Relaxed surfaces of Ti3N2Ga2 (P63/mmc)

Miller indices refer to the conventional cell with roughly a = 3.0 Å, c = 23.4 Å. A slab's termination, or an adsorbate's site, needn't be the most stable one. Unless it was free, the lattice is the bulk crystal's, which may come from another functional.

A (0001) slab (4 Ga, 4 N and 6 Ti atoms), relaxed in r2SCAN:
14
Lattice="3.0151 0 0 -1.5075 2.6111 0 0 0 35.0871" pbc="T T F"
Ga 0 0 7.308
Ti 1.508 0.87 9.446
N 0 1.741 10.588
Ti 0 0 11.819
N 1.508 0.87 13.067
Ti 0 1.741 14.167
Ga 0 0 16.313
Ga 0 0 18.774
Ti 0 1.741 20.92
N 1.508 0.87 22.021
Ti 0 0 23.269
N 0 1.741 24.499
Ti 1.508 0.87 25.641
Ga 0 0 27.779

A (0001) slab with H added as an adsorbate (16 Ga, 1 H, 16 N and 24 Ti atoms), relaxed in r2SCAN with the first 28 atoms held:
57
Lattice="6.0301 0 0 -3.0151 5.2222 0 0 0 35.0871" pbc="T T F"
Ga 0 0 6.058
Ga 3.015 0 6.058
Ga -1.508 2.611 6.058
Ga 1.508 2.611 6.058
Ti 1.508 0.87 8.196
Ti 4.523 0.87 8.196
Ti 0 3.481 8.196
Ti 3.015 3.481 8.196
N 0 1.741 9.338
N 3.015 1.741 9.338
N -1.508 4.352 9.338
N 1.508 4.352 9.338
Ti 0 0 10.569
Ti 3.015 0 10.569
Ti -1.508 2.611 10.569
Ti 1.508 2.611 10.569
N 1.508 0.87 11.817
N 4.523 0.87 11.817
N 0 3.481 11.817
N 3.015 3.481 11.817
Ti 0 1.741 12.917
Ti 3.015 1.741 12.917
Ti -1.508 4.352 12.917
Ti 1.508 4.352 12.917
Ga 0 0 15.063
Ga 3.015 0 15.063
Ga -1.508 2.611 15.063
Ga 1.508 2.611 15.063
Ga 0.004 0.002 17.522
Ga 3.019 0.001 17.52
Ga -1.502 2.614 17.52
Ga 1.51 2.614 17.52
Ti 0.005 1.742 19.663
Ti 3.02 1.744 19.674
Ti -1.504 4.355 19.663
Ti 1.513 4.355 19.663
N 1.512 0.873 20.757
N 4.528 0.873 20.758
N 0.005 3.485 20.765
N 3.02 3.485 20.758
Ti 0.005 0.003 21.997
Ti -1.491 2.62 22.019
Ti 1.502 2.62 22.02
Ti 0.005 5.213 22.02
N 3.021 1.744 23.23
N 0.006 1.764 23.254
N -1.484 4.345 23.254
N 1.496 4.345 23.254
Ti 1.507 0.87 24.339
Ti 4.536 0.87 24.339
Ti 3.021 3.493 24.339
Ti 0.007 3.486 24.481
Ga 0.003 0.002 26.522
Ga 3.019 0.195 26.467
Ga 1.678 2.517 26.467
Ga 4.361 2.518 26.468
H 0.003 0.001 28.068
